Relaxed structures from a DFT study of Mn at the Σ7 (321)[-111] symmetric tilt grain boundary in fcc Cu

They can include metastable forms and reference structures, such as a clean host or a free molecule. Learned potentials proposed many of the starting structures, and made any amorphous part.

A periodic cell (Cu199Mn, net moment 4.4 μB), relaxed in r2SCAN with the first 32 atoms held:
200
Lattice="8.2576 -3.8621 0 8.2576 7.7243 0 0 0 24.3917" pbc="T T T"
Cu 5.228 -0.902 0.662
Cu 3.164 2.96 0.662
Cu 9.357 2.96 0.662
Cu 7.293 6.822 0.662
Cu 3.298 0.558 1.048
Cu 9.491 0.558 1.048
Cu 7.427 4.42 1.048
Cu 13.62 4.42 1.048
Cu 9.492 -2.159 1.667
Cu 7.427 1.703 1.667
Cu 13.621 1.704 1.667
Cu 11.556 5.566 1.667
Cu 7.43 -0.774 1.836
Cu 5.365 3.088 1.836
Cu 11.559 3.088 1.836
Cu 9.494 6.95 1.836
Cu 4.968 -0.919 22.712
Cu 11.162 -0.919 22.712
Cu 9.097 2.943 22.712
Cu 15.29 2.943 22.712
Cu 6.919 -2.384 23.582
Cu 4.854 1.478 23.582
Cu 11.048 1.478 23.582
Cu 8.983 5.34 23.582
Cu 0.879 0.191 23.867
Cu 7.073 0.191 23.867
Cu 5.008 4.053 23.867
Cu 11.202 4.053 23.867
Cu 2.865 -1.233 23.986
Cu 9.059 -1.233 23.986
Cu 6.994 2.629 23.986
Cu 13.188 2.629 23.986
Cu 7.428 -3.179 2.497
Cu 5.363 0.683 2.497
Cu 11.556 0.683 2.496
Cu 9.492 4.546 2.497
Cu 5.381 -1.779 3.006
Cu 3.316 2.082 3.006
Cu 9.51 2.082 3.005
Cu 7.446 5.945 3.006
Cu 3.281 -0.412 3.415
Cu 9.473 -0.413 3.414
Cu 7.409 3.449 3.412
Cu 13.603 3.45 3.414
Cu 1.228 0.919 3.948
Cu 7.421 0.918 3.945
Cu 5.356 4.781 3.947
Cu 11.551 4.782 3.946
Cu 7.429 -1.531 4.378
Cu 5.364 2.331 4.378
Cu 11.559 2.332 4.377
Cu 9.495 6.194 4.377
Cu 5.346 -0.141 4.888
Cu 11.539 -0.142 4.886
Cu 9.475 3.721 4.884
Cu 15.669 3.721 4.887
Cu 3.287 1.232 5.37
Cu 9.481 1.232 5.364
Cu 7.416 5.093 5.364
Cu 13.61 5.094 5.366
Cu 3.283 -1.253 5.813
Cu 9.474 -1.254 5.813
Cu 7.41 2.607 5.808
Cu 13.604 2.609 5.811
Cu 1.219 0.113 6.314
Cu 7.412 0.113 6.311
Cu 5.347 3.973 6.312
Cu 11.541 3.976 6.311
Cu 7.402 -2.354 6.8
Cu 5.337 1.506 6.802
Cu 11.534 1.508 6.796
Cu 9.467 5.369 6.794
Cu 5.342 -0.959 7.264
Cu 3.277 2.904 7.262
Cu 9.471 2.904 7.257
Cu 7.407 6.764 7.26
Cu 9.473 0.4 7.744
Cu 7.405 4.259 7.745
Cu 13.6 4.259 7.749
Cu 3.277 0.393 7.757
Cu 9.458 -2.095 8.185
Cu 7.397 1.773 8.177
Cu 13.593 1.77 8.181
Cu 11.522 5.632 8.183
Cu 7.405 -0.714 8.715
Cu 5.341 3.142 8.713
Cu 11.533 3.143 8.705
Cu 9.469 6.999 8.71
Cu 7.374 -3.157 9.247
Cu 11.514 0.715 9.244
Cu 9.431 4.57 9.239
Cu 5.307 0.706 9.254
Cu 5.34 -1.763 9.597
Cu 3.285 2.105 9.591
Cu 9.478 2.106 9.593
Cu 7.409 5.966 9.598
Cu 3.259 -0.501 10.139
Cu 9.47 -0.487 10.101
Cu 7.39 3.383 10.115
Cu 13.579 3.363 10.12
Cu 1.192 0.913 10.514
Cu 7.375 0.963 10.508
Cu 5.319 4.791 10.518
Cu 11.482 4.779 10.509
Cu 5.443 2.404 11.424
Cu 11.634 2.395 11.421
Cu 9.567 6.25 11.424
Mn 7.492 -1.448 11.535
Cu 5.243 -0.162 11.691
Cu 11.484 -0.167 11.678
Cu 9.411 3.669 11.677
Cu 15.596 3.655 11.69
Cu 9.473 1.221 11.774
Cu 3.27 1.262 11.777
Cu 7.425 5.085 11.782
Cu 13.547 5.075 11.773
Cu 0.995 0.893 12.877
Cu 7.164 0.912 12.866
Cu 5.108 4.748 12.865
Cu 11.279 4.741 12.867
Cu 2.946 -0.567 13.229
Cu 9.172 -0.523 13.317
Cu 7.061 3.307 13.263
Cu 13.244 3.29 13.257
Cu 5.004 -1.717 13.862
Cu 2.948 2.15 13.878
Cu 9.129 2.146 13.87
Cu 7.054 6.006 13.871
Cu 7.054 -3.106 14.047
Cu 4.988 0.761 14.064
Cu 11.2 0.774 14.068
Cu 9.107 4.621 14.055
Cu 7.064 -0.691 14.692
Cu 4.998 3.173 14.711
Cu 11.183 3.175 14.713
Cu 9.122 7.026 14.7
Cu 9.101 -2.092 15.219
Cu 7.036 1.775 15.217
Cu 13.231 1.776 15.219
Cu 11.165 5.639 15.203
Cu 2.934 0.402 15.616
Cu 9.129 0.418 15.648
Cu 7.065 4.271 15.63
Cu 13.259 4.272 15.622
Cu 4.988 -0.925 16.146
Cu 11.178 -0.921 16.154
Cu 9.115 2.941 16.154
Cu 15.31 2.94 16.152
Cu 7.039 -2.334 16.582
Cu 4.973 1.526 16.585
Cu 11.171 1.532 16.593
Cu 9.106 5.39 16.584
Cu 0.86 0.138 17.092
Cu 7.051 0.137 17.093
Cu 4.988 4.001 17.098
Cu 11.183 4.005 17.095
Cu 2.918 -1.232 17.57
Cu 9.107 -1.233 17.577
Cu 7.044 2.629 17.576
Cu 13.239 2.632 17.575
Cu 2.917 1.253 18.015
Cu 9.11 1.255 18.025
Cu 7.048 5.116 18.018
Cu 13.241 5.117 18.017
Cu 4.976 -0.112 18.516
Cu 11.168 -0.112 18.52
Cu 9.106 3.751 18.519
Cu 15.3 3.751 18.517
Cu 7.046 -1.506 19.004
Cu 4.981 2.356 19.004
Cu 11.176 2.358 19.006
Cu 9.112 6.219 19.003
Cu 9.104 -2.902 19.466
Cu 7.038 0.96 19.467
Cu 13.233 0.962 19.467
Cu 11.17 4.825 19.466
Cu 2.907 -0.392 19.955
Cu 9.099 -0.392 19.958
Cu 7.036 3.47 19.957
Cu 13.23 3.471 19.957
Cu 4.978 -1.766 20.386
Cu 2.913 2.095 20.385
Cu 9.106 2.096 20.388
Cu 7.043 5.958 20.385
Cu 7.03 -3.137 20.914
Cu 4.965 0.725 20.913
Cu 11.158 0.726 20.915
Cu 9.094 4.588 20.913
Cu 4.989 3.16 21.45
Cu 7.053 -0.703 21.451
Cu 11.183 3.16 21.451
Cu 9.118 7.022 21.451
Cu 9.083 -2.095 21.796
Cu 7.018 1.767 21.797
Cu 13.212 1.768 21.796
Cu 11.148 5.63 21.796
Cu 2.904 0.5 22.33
Cu 9.097 0.5 22.331
Cu 7.032 4.363 22.33
Cu 13.226 4.363 22.331

A periodic cell (Cu199Mn, net moment 4.3 μB), relaxed in r2SCAN with the first 32 atoms held:
200
Lattice="8.2576 -3.8621 0 8.2576 7.7243 0 0 0 24.3917" pbc="T T T"
Cu 5.228 -0.902 0.662
Cu 3.164 2.96 0.662
Cu 9.357 2.96 0.662
Cu 7.293 6.822 0.662
Cu 3.298 0.558 1.048
Cu 9.491 0.558 1.048
Cu 7.427 4.42 1.048
Cu 13.62 4.42 1.048
Cu 9.492 -2.159 1.667
Cu 7.427 1.703 1.667
Cu 13.621 1.704 1.667
Cu 11.556 5.566 1.667
Cu 7.43 -0.774 1.836
Cu 5.365 3.088 1.836
Cu 11.559 3.088 1.836
Cu 9.494 6.95 1.836
Cu 4.968 -0.919 22.712
Cu 11.162 -0.919 22.712
Cu 9.097 2.943 22.712
Cu 15.29 2.943 22.712
Cu 6.919 -2.384 23.582
Cu 4.854 1.478 23.582
Cu 11.048 1.478 23.582
Cu 8.983 5.34 23.582
Cu 0.879 0.191 23.867
Cu 7.073 0.191 23.867
Cu 5.008 4.053 23.867
Cu 11.202 4.053 23.867
Cu 2.865 -1.233 23.986
Cu 9.059 -1.233 23.986
Cu 6.994 2.629 23.986
Cu 13.188 2.629 23.986
Cu 7.431 -3.181 2.497
Cu 5.367 0.681 2.498
Cu 11.56 0.681 2.497
Cu 9.496 4.543 2.498
Cu 5.387 -1.783 3.006
Cu 3.323 2.079 3.005
Cu 9.515 2.079 3.006
Cu 7.451 5.941 3.006
Cu 3.289 -0.417 3.414
Cu 9.482 -0.416 3.413
Cu 7.418 3.445 3.415
Cu 13.611 3.446 3.413
Cu 1.239 0.912 3.945
Cu 7.432 0.913 3.947
Cu 5.367 4.775 3.945
Cu 11.56 4.774 3.945
Cu 7.442 -1.537 4.376
Cu 5.378 2.324 4.378
Cu 11.57 2.325 4.375
Cu 9.506 6.186 4.378
Cu 5.361 -0.15 4.888
Cu 11.554 -0.149 4.884
Cu 9.49 3.712 4.888
Cu 15.683 3.713 4.885
Cu 3.304 1.222 5.365
Cu 9.497 1.223 5.366
Cu 7.433 5.084 5.367
Cu 13.626 5.085 5.365
Cu 3.3 -1.266 5.81
Cu 9.493 -1.264 5.808
Cu 7.43 2.598 5.814
Cu 13.622 2.599 5.808
Cu 1.239 0.101 6.311
Cu 7.433 0.102 6.313
Cu 5.369 3.963 6.311
Cu 11.561 3.964 6.312
Cu 7.426 -2.366 6.795
Cu 5.362 1.493 6.799
Cu 11.555 1.497 6.792
Cu 9.49 5.356 6.8
Cu 5.367 -0.974 7.263
Cu 3.302 2.889 7.253
Cu 9.496 2.889 7.265
Cu 7.432 6.752 7.258
Cu 3.303 0.378 7.744
Cu 9.497 0.382 7.748
Cu 13.626 4.245 7.748
Cu 7.433 4.243 7.753
Cu 9.488 -2.105 8.178
Cu 7.427 1.755 8.187
Cu 13.619 1.76 8.175
Cu 11.554 5.617 8.184
Cu 7.434 -0.737 8.71
Cu 5.372 3.123 8.708
Cu 11.563 3.127 8.71
Cu 9.5 6.988 8.709
Cu 7.408 -3.173 9.236
Cu 5.342 0.687 9.244
Cu 11.542 0.69 9.224
Cu 9.473 4.552 9.25
Cu 5.378 -1.782 9.602
Cu 3.311 2.077 9.579
Cu 9.511 2.079 9.601
Cu 7.443 5.949 9.591
Cu 3.297 -0.51 10.125
Cu 9.49 -0.505 10.126
Cu 7.43 3.349 10.133
Cu 13.616 3.357 10.124
Cu 1.225 0.914 10.507
Cu 7.416 0.905 10.516
Cu 5.371 4.776 10.495
Cu 11.55 4.769 10.518
Cu 7.517 -1.499 11.35
Cu 5.471 2.368 11.369
Cu 11.661 2.357 11.371
Cu 9.608 6.245 11.383
Cu 11.533 -0.204 11.617
Cu 5.31 -0.204 11.673
Cu 9.456 3.658 11.671
Cu 15.632 3.662 11.658
Cu 3.325 1.227 11.779
Cu 9.508 1.218 11.802
Cu 7.484 5.091 11.784
Cu 13.644 5.078 11.8
Cu 0.957 0.88 12.847
Cu 5.137 4.77 12.826
Cu 7.148 0.903 12.861
Cu 11.283 4.771 12.862
Cu 2.894 -0.557 13.244
Cu 9.044 -0.596 13.224
Cu 7.01 3.305 13.23
Cu 13.187 3.293 13.257
Cu 4.954 -1.697 13.865
Cu 2.88 2.135 13.856
Cu 9.052 2.204 13.865
Cu 7.028 6.042 13.851
Cu 7.013 -3.076 14.02
Cu 4.951 0.777 14.033
Mn 11.15 0.817 13.978
Cu 9.081 4.665 14.021
Cu 7.006 -0.674 14.706
Cu 4.96 3.18 14.686
Cu 11.13 3.239 14.738
Cu 9.083 7.056 14.706
Cu 9.057 -2.074 15.204
Cu 6.992 1.786 15.208
Cu 13.212 1.799 15.215
Cu 11.129 5.674 15.216
Cu 2.903 0.427 15.623
Cu 9.081 0.421 15.615
Cu 7.039 4.284 15.599
Cu 13.23 4.292 15.621
Cu 11.146 -0.909 16.141
Cu 15.285 2.958 16.145
Cu 4.953 -0.907 16.152
Cu 9.078 2.951 16.156
Cu 7.011 -2.32 16.581
Cu 4.942 1.541 16.58
Cu 11.136 1.551 16.591
Cu 9.076 5.402 16.578
Cu 0.836 0.155 17.092
Cu 7.019 0.152 17.096
Cu 4.959 4.015 17.08
Cu 11.155 4.025 17.107
Cu 2.89 -1.216 17.576
Cu 9.083 -1.219 17.568
Cu 7.015 2.644 17.567
Cu 13.214 2.646 17.57
Cu 2.895 1.266 18.018
Cu 9.085 1.263 18.017
Cu 7.023 5.126 18.004
Cu 13.219 5.13 18.018
Cu 4.952 -0.099 18.52
Cu 11.148 -0.102 18.513
Cu 9.082 3.76 18.518
Cu 15.278 3.76 18.514
Cu 7.028 -1.495 19.002
Cu 4.962 2.368 18.999
Cu 11.155 2.368 19.009
Cu 9.091 6.227 19.001
Cu 9.087 -2.892 19.463
Cu 7.022 0.972 19.465
Cu 13.216 0.971 19.459
Cu 11.151 4.834 19.47
Cu 2.891 -0.384 19.959
Cu 9.085 -0.385 19.955
Cu 7.02 3.479 19.952
Cu 13.214 3.478 19.954
Cu 4.966 -1.759 20.386
Cu 2.9 2.102 20.385
Cu 9.093 2.101 20.386
Cu 7.029 5.963 20.381
Cu 7.019 -3.132 20.912
Cu 4.955 0.732 20.915
Cu 11.148 0.73 20.912
Cu 9.082 4.593 20.915
Cu 7.047 -0.697 21.448
Cu 4.982 3.166 21.446
Cu 9.11 7.027 21.448
Cu 11.175 3.165 21.451
Cu 9.076 -2.092 21.796
Cu 7.012 1.772 21.795
Cu 13.205 1.771 21.794
Cu 11.14 5.633 21.798
Cu 2.899 0.502 22.331
Cu 9.093 0.502 22.331
Cu 7.027 4.364 22.33
Cu 13.221 4.364 22.33

A periodic cell (Cu199Mn, net moment 4.3 μB), relaxed in r2SCAN with the first 32 atoms held:
200
Lattice="8.2576 -3.8621 0 8.2576 7.7243 0 0 0 24.3917" pbc="T T T"
Cu 5.228 -0.902 0.662
Cu 3.164 2.96 0.662
Cu 9.357 2.96 0.662
Cu 7.293 6.822 0.662
Cu 3.298 0.558 1.048
Cu 9.491 0.558 1.048
Cu 7.427 4.42 1.048
Cu 13.62 4.42 1.048
Cu 9.492 -2.159 1.667
Cu 7.427 1.703 1.667
Cu 13.621 1.704 1.667
Cu 11.556 5.566 1.667
Cu 7.43 -0.774 1.836
Cu 5.365 3.088 1.836
Cu 11.559 3.088 1.836
Cu 9.494 6.95 1.836
Cu 4.968 -0.919 22.712
Cu 11.162 -0.919 22.712
Cu 9.097 2.943 22.712
Cu 15.29 2.943 22.712
Cu 6.919 -2.384 23.582
Cu 4.854 1.478 23.582
Cu 11.048 1.478 23.582
Cu 8.983 5.34 23.582
Cu 0.879 0.191 23.867
Cu 7.073 0.191 23.867
Cu 5.008 4.053 23.867
Cu 11.202 4.053 23.867
Cu 2.865 -1.233 23.986
Cu 9.059 -1.233 23.986
Cu 6.994 2.629 23.986
Cu 13.188 2.629 23.986
Cu 7.43 -3.18 2.497
Cu 5.366 0.684 2.497
Cu 11.56 0.682 2.497
Cu 9.495 4.545 2.495
Cu 5.384 -1.781 3.005
Cu 3.32 2.082 3.006
Cu 9.513 2.082 3.004
Cu 7.448 5.942 3.006
Cu 3.285 -0.413 3.412
Cu 9.479 -0.413 3.412
Cu 7.414 3.449 3.414
Cu 13.608 3.448 3.414
Cu 1.233 0.916 3.945
Cu 7.428 0.918 3.946
Cu 5.364 4.779 3.949
Cu 11.557 4.778 3.943
Cu 7.436 -1.533 4.374
Cu 5.373 2.331 4.378
Cu 11.566 2.331 4.374
Cu 9.499 6.191 4.375
Cu 5.353 -0.143 4.884
Cu 11.549 -0.143 4.888
Cu 9.484 3.72 4.885
Cu 15.677 3.716 4.886
Cu 3.296 1.23 5.364
Cu 9.491 1.231 5.361
Cu 7.427 5.09 5.369
Cu 13.62 5.09 5.364
Cu 3.29 -1.259 5.803
Cu 9.485 -1.257 5.806
Cu 7.423 2.607 5.812
Cu 13.617 2.604 5.813
Cu 1.229 0.108 6.309
Cu 7.421 0.11 6.306
Cu 5.362 3.971 6.318
Cu 11.555 3.972 6.309
Cu 7.416 -2.361 6.794
Cu 5.352 1.506 6.798
Cu 11.549 1.509 6.791
Cu 9.48 5.367 6.799
Cu 5.349 -0.967 7.252
Cu 3.292 2.898 7.261
Cu 9.488 2.903 7.258
Cu 7.422 6.76 7.264
Cu 3.291 0.388 7.735
Cu 9.484 0.397 7.733
Cu 7.423 4.253 7.759
Cu 13.619 4.251 7.751
Cu 9.475 -2.095 8.176
Cu 7.413 1.769 8.182
Cu 13.61 1.764 8.188
Cu 11.542 5.625 8.175
Cu 7.409 -0.727 8.688
Cu 5.357 3.135 8.724
Cu 11.557 3.143 8.711
Cu 9.487 7.007 8.711
Cu 5.325 0.694 9.232
Cu 11.526 0.707 9.226
Cu 9.464 4.571 9.247
Cu 7.401 -3.157 9.252
Cu 5.368 -1.774 9.59
Cu 3.297 2.081 9.594
Cu 9.5 2.102 9.585
Cu 7.436 5.961 9.597
Cu 3.287 -0.505 10.101
Cu 9.45 -0.48 10.088
Cu 7.421 3.363 10.142
Cu 13.609 3.36 10.132
Cu 1.227 0.94 10.518
Cu 7.39 0.908 10.499
Cu 5.346 4.783 10.526
Cu 11.542 4.794 10.515
Cu 7.546 -1.473 11.412
Cu 5.482 2.357 11.387
Cu 11.647 2.41 11.408
Cu 9.603 6.265 11.397
Cu 5.331 -0.209 11.659
Mn 11.462 -0.217 11.715
Cu 9.442 3.696 11.671
Cu 15.642 3.681 11.672
Cu 3.345 1.16 11.797
Cu 9.441 1.267 11.773
Cu 7.456 5.112 11.791
Cu 13.651 5.093 11.784
Cu 0.975 0.911 12.864
Cu 7.16 0.89 12.86
Cu 5.126 4.795 12.879
Cu 11.297 4.763 12.862
Cu 7.048 3.297 13.223
Cu 2.888 -0.573 13.287
Cu 9.115 -0.538 13.268
Cu 13.237 3.32 13.26
Cu 4.97 -1.71 13.865
Cu 2.904 2.122 13.887
Cu 9.109 2.157 13.875
Cu 7.052 6.038 13.872
Cu 7.036 -3.079 14.038
Cu 4.966 0.759 14.035
Cu 9.098 4.639 14.039
Cu 11.166 0.769 14.106
Cu 7.029 -0.681 14.707
Cu 4.966 3.176 14.681
Cu 11.166 3.183 14.708
Cu 9.097 7.051 14.717
Cu 9.072 -2.078 15.218
Cu 7.01 1.784 15.2
Cu 13.214 1.787 15.218
Cu 11.14 5.634 15.221
Cu 2.916 0.404 15.643
Cu 9.104 0.419 15.634
Cu 7.046 4.275 15.604
Cu 13.242 4.279 15.624
Cu 4.965 -0.92 16.151
Cu 11.159 -0.919 16.157
Cu 9.097 2.947 16.152
Cu 15.288 2.947 16.155
Cu 7.021 -2.327 16.586
Cu 4.957 1.534 16.574
Cu 11.151 1.539 16.598
Cu 9.084 5.395 16.585
Cu 0.841 0.145 17.1
Cu 7.034 0.147 17.091
Cu 4.973 4.004 17.084
Cu 11.166 4.005 17.099
Cu 2.899 -1.232 17.581
Cu 9.092 -1.226 17.578
Cu 7.029 2.636 17.564
Cu 13.223 2.635 17.576
Cu 2.904 1.258 18.02
Cu 9.095 1.259 18.021
Cu 7.031 5.117 18.012
Cu 13.226 5.12 18.018
Cu 4.963 -0.107 18.516
Cu 11.157 -0.107 18.52
Cu 9.091 3.754 18.519
Cu 15.285 3.755 18.52
Cu 7.034 -1.501 19.005
Cu 4.971 2.36 18.999
Cu 11.163 2.361 19.011
Cu 9.097 6.221 19.006
Cu 9.093 -2.897 19.469
Cu 7.029 0.966 19.464
Cu 13.223 0.964 19.463
Cu 11.158 4.825 19.469
Cu 2.897 -0.389 19.957
Cu 9.091 -0.389 19.958
Cu 7.026 3.472 19.953
Cu 13.22 3.473 19.957
Cu 4.969 -1.764 20.386
Cu 2.906 2.098 20.386
Cu 9.098 2.098 20.388
Cu 7.033 5.959 20.385
Cu 7.023 -3.135 20.915
Cu 4.959 0.728 20.912
Cu 11.152 0.727 20.915
Cu 9.087 4.589 20.914
Cu 7.049 -0.699 21.449
Cu 4.985 3.162 21.448
Cu 11.179 3.162 21.453
Cu 9.113 7.023 21.451
Cu 9.078 -2.094 21.797
Cu 7.014 1.769 21.796
Cu 13.208 1.768 21.796
Cu 11.143 5.631 21.796
Cu 2.901 0.501 22.331
Cu 9.094 0.501 22.332
Cu 7.029 4.362 22.33
Cu 13.223 4.363 22.332

A periodic cell (Cu199Mn, net moment 4.2 μB), relaxed in r2SCAN with the first 32 atoms held:
200
Lattice="8.2576 -3.8621 0 8.2576 7.7243 0 0 0 24.3917" pbc="T T T"
Cu 5.228 -0.902 0.662
Cu 3.164 2.96 0.662
Cu 9.357 2.96 0.662
Cu 7.293 6.822 0.662
Cu 3.298 0.558 1.048
Cu 9.491 0.558 1.048
Cu 7.427 4.42 1.048
Cu 13.62 4.42 1.048
Cu 9.492 -2.159 1.667
Cu 7.427 1.703 1.667
Cu 13.621 1.704 1.667
Cu 11.556 5.566 1.667
Cu 7.43 -0.774 1.836
Cu 5.365 3.088 1.836
Cu 11.559 3.088 1.836
Cu 9.494 6.95 1.836
Cu 4.968 -0.919 22.712
Cu 11.162 -0.919 22.712
Cu 9.097 2.943 22.712
Cu 15.29 2.943 22.712
Cu 6.919 -2.384 23.582
Cu 4.854 1.478 23.582
Cu 11.048 1.478 23.582
Cu 8.983 5.34 23.582
Cu 0.879 0.191 23.867
Cu 7.073 0.191 23.867
Cu 5.008 4.053 23.867
Cu 11.202 4.053 23.867
Cu 2.865 -1.233 23.986
Cu 9.059 -1.233 23.986
Cu 6.994 2.629 23.986
Cu 13.188 2.629 23.986
Cu 7.429 -3.18 2.499
Cu 5.364 0.685 2.497
Cu 11.558 0.683 2.499
Cu 9.493 4.545 2.496
Cu 5.383 -1.779 3.005
Cu 3.318 2.083 3.006
Cu 9.511 2.082 3.005
Cu 7.447 5.943 3.009
Cu 3.281 -0.413 3.41
Cu 9.476 -0.413 3.413
Cu 13.606 3.45 3.415
Cu 7.411 3.45 3.416
Cu 1.231 0.919 3.948
Cu 7.423 0.92 3.947
Cu 11.554 4.783 3.944
Cu 5.361 4.782 3.952
Cu 7.434 -1.53 4.378
Cu 5.368 2.334 4.381
Cu 11.562 2.334 4.371
Cu 9.498 6.193 4.378
Cu 5.347 -0.14 4.884
Cu 11.544 -0.141 4.889
Cu 9.479 3.72 4.885
Cu 15.674 3.719 4.89
Cu 3.293 1.23 5.362
Cu 9.483 1.231 5.365
Cu 7.421 5.093 5.375
Cu 13.617 5.095 5.364
Cu 3.288 -1.252 5.809
Cu 9.48 -1.254 5.813
Cu 7.412 2.61 5.815
Cu 13.611 2.61 5.814
Cu 1.229 0.115 6.312
Cu 7.41 0.112 6.309
Cu 5.352 3.976 6.326
Cu 11.549 3.982 6.303
Cu 7.412 -2.355 6.8
Cu 5.344 1.507 6.801
Cu 11.537 1.515 6.79
Cu 9.476 5.369 6.801
Cu 5.35 -0.96 7.26
Cu 3.285 2.897 7.262
Cu 9.475 2.903 7.256
Cu 7.423 6.768 7.266
Cu 3.287 0.396 7.747
Cu 13.612 4.262 7.748
Cu 9.462 0.389 7.75
Cu 7.418 4.257 7.766
Cu 9.467 -2.094 8.19
Cu 7.399 1.766 8.184
Cu 13.614 1.778 8.188
Cu 11.536 5.646 8.181
Cu 7.407 -0.724 8.713
Cu 5.359 3.132 8.732
Cu 11.532 3.182 8.688
Cu 9.481 7.008 8.71
Cu 5.321 0.698 9.249
Cu 7.381 -3.154 9.257
Mn 11.511 0.727 9.313
Cu 9.447 4.585 9.256
Cu 5.354 -1.767 9.597
Cu 3.284 2.064 9.604
Cu 9.443 2.132 9.584
Cu 7.43 5.972 9.611
Cu 3.276 -0.51 10.133
Cu 13.581 3.358 10.124
Cu 9.438 -0.538 10.158
Cu 7.397 3.371 10.153
Cu 1.194 0.902 10.526
Cu 7.396 0.917 10.517
Cu 11.522 4.776 10.52
Cu 5.389 4.796 10.558
Cu 7.502 -1.485 11.443
Cu 5.449 2.374 11.402
Cu 9.605 6.258 11.421
Cu 11.677 2.401 11.496
Cu 5.299 -0.192 11.677
Cu 11.508 -0.213 11.739
Cu 9.448 3.671 11.677
Cu 15.615 3.674 11.686
Cu 3.301 1.218 11.794
Cu 9.53 1.232 11.759
Cu 7.491 5.106 11.81
Cu 13.615 5.088 11.782
Cu 0.971 0.891 12.871
Cu 7.172 0.886 12.857
Cu 5.115 4.772 12.886
Cu 11.299 4.759 12.87
Cu 9.124 -0.558 13.237
Cu 7.045 3.291 13.231
Cu 2.918 -0.563 13.263
Cu 13.258 3.32 13.28
Cu 4.985 -1.712 13.869
Cu 2.915 2.141 13.881
Cu 9.113 2.145 13.851
Cu 7.051 6.019 13.88
Cu 4.977 0.766 14.04
Cu 9.104 4.623 14.044
Cu 7.045 -3.092 14.055
Cu 11.171 0.763 14.066
Cu 7.046 -0.687 14.698
Cu 4.977 3.172 14.701
Cu 11.171 3.171 14.701
Cu 9.108 7.035 14.709
Cu 9.085 -2.083 15.211
Cu 7.022 1.776 15.201
Cu 13.215 1.779 15.223
Cu 11.15 5.636 15.214
Cu 2.924 0.407 15.628
Cu 9.117 0.411 15.615
Cu 7.051 4.268 15.614
Cu 13.245 4.275 15.631
Cu 4.976 -0.92 16.149
Cu 9.102 2.938 16.14
Cu 11.167 -0.921 16.155
Cu 15.295 2.943 16.157
Cu 7.029 -2.33 16.584
Cu 4.965 1.529 16.58
Cu 11.156 1.53 16.587
Cu 9.09 5.388 16.581
Cu 0.849 0.141 17.094
Cu 7.044 0.142 17.088
Cu 4.978 4.001 17.093
Cu 11.169 4.001 17.092
Cu 2.905 -1.233 17.573
Cu 9.1 -1.229 17.572
Cu 7.036 2.631 17.566
Cu 13.227 2.632 17.578
Cu 2.91 1.255 18.016
Cu 9.102 1.255 18.013
Cu 7.037 5.115 18.014
Cu 13.23 5.118 18.018
Cu 4.968 -0.111 18.515
Cu 11.161 -0.11 18.519
Cu 9.096 3.749 18.513
Cu 15.29 3.753 18.519
Cu 7.039 -1.503 19.003
Cu 4.976 2.357 19.002
Cu 11.167 2.357 19.005
Cu 9.102 6.219 19.001
Cu 9.098 -2.899 19.466
Cu 7.033 0.963 19.462
Cu 13.227 0.961 19.466
Cu 11.161 4.823 19.465
Cu 2.901 -0.391 19.954
Cu 9.094 -0.39 19.955
Cu 7.03 3.47 19.953
Cu 13.223 3.472 19.958
Cu 4.973 -1.766 20.386
Cu 2.909 2.096 20.385
Cu 9.101 2.096 20.385
Cu 7.037 5.958 20.384
Cu 7.026 -3.136 20.914
Cu 4.962 0.726 20.912
Cu 11.155 0.726 20.914
Cu 9.09 4.587 20.911
Cu 7.051 -0.701 21.449
Cu 4.987 3.16 21.449
Cu 9.115 7.022 21.449
Cu 11.179 3.16 21.451
Cu 9.08 -2.094 21.796
Cu 7.016 1.768 21.795
Cu 13.209 1.767 21.796
Cu 11.144 5.63 21.795
Cu 2.902 0.5 22.33
Cu 9.095 0.5 22.33
Cu 7.031 4.362 22.329
Cu 13.224 4.363 22.331
